Relaxed point defects in TlTeSm2 (R-3m)

Each is one defect in a periodic cell, named by the atoms that it adds and removes. Nearby atoms may have rearranged, and its site needn't be the most stable one. Unless it was free, the lattice is the bulk crystal's, which may come from another functional.

One Tl vacancy (Sm24Te12Tl11), relaxed in r2SCAN+rVV10:
47
Lattice="-8.5117 2.4571 -7.8234 -2.1279 -8.5999 -7.8234 8.5117 4.9142 31.2936" pbc="T T T"
Sm -6.387 -6.159 -9.777
Sm -8.528 -2.452 -9.777
Tl -4.232 -4.956 -7.823
Tl -6.408 -1.187 -7.823
Sm -6.343 -3.662 -5.877
Te -2.124 -6.152 -3.939
Te -4.219 -2.436 -3.894
Te -6.39 1.236 -3.939
Sm -4.244 -4.924 -1.981
Sm -6.386 -1.213 -1.981
Sm -2.089 -1.206 -1.881
Tl -2.159 -3.674 0.015
Tl -4.262 -0.033 0.015
Sm -0.009 -2.392 1.88
Sm -2.076 1.188 1.88
Sm -4.282 -2.472 2.016
Te 0.013 -4.872 3.86
Te -2.126 -1.227 3.893
Te -4.213 2.447 3.86
Sm -2.112 -3.688 5.842
Sm -4.25 0.015 5.842
Sm 0 0 5.834
Tl -4.255 -2.457 7.81
Tl -0.009 -2.441 7.823
Tl -2.119 1.213 7.823
Tl 2.128 1.228 7.837
Sm -2.128 -1.228 9.813
Sm 2.122 -1.244 9.804
Sm -0.016 2.46 9.804
Te 2.085 -3.676 11.787
Te -0.002 -0.001 11.754
Te -2.141 3.643 11.787
Sm 2.155 1.244 13.631
Sm -0.052 -2.417 13.767
Sm -2.119 1.163 13.767
Tl 2.134 -1.196 15.631
Tl 0.031 2.446 15.631
Tl 4.256 2.457 15.647
Sm -0.039 -0.022 17.528
Sm 4.259 -0.015 17.628
Sm 2.116 3.696 17.628
Te 2.091 1.207 19.54
Te 4.262 -2.465 19.586
Te -0.004 4.923 19.586
Sm 4.216 2.434 21.524
Sm 6.4 1.223 25.423
Sm 4.259 4.931 25.423
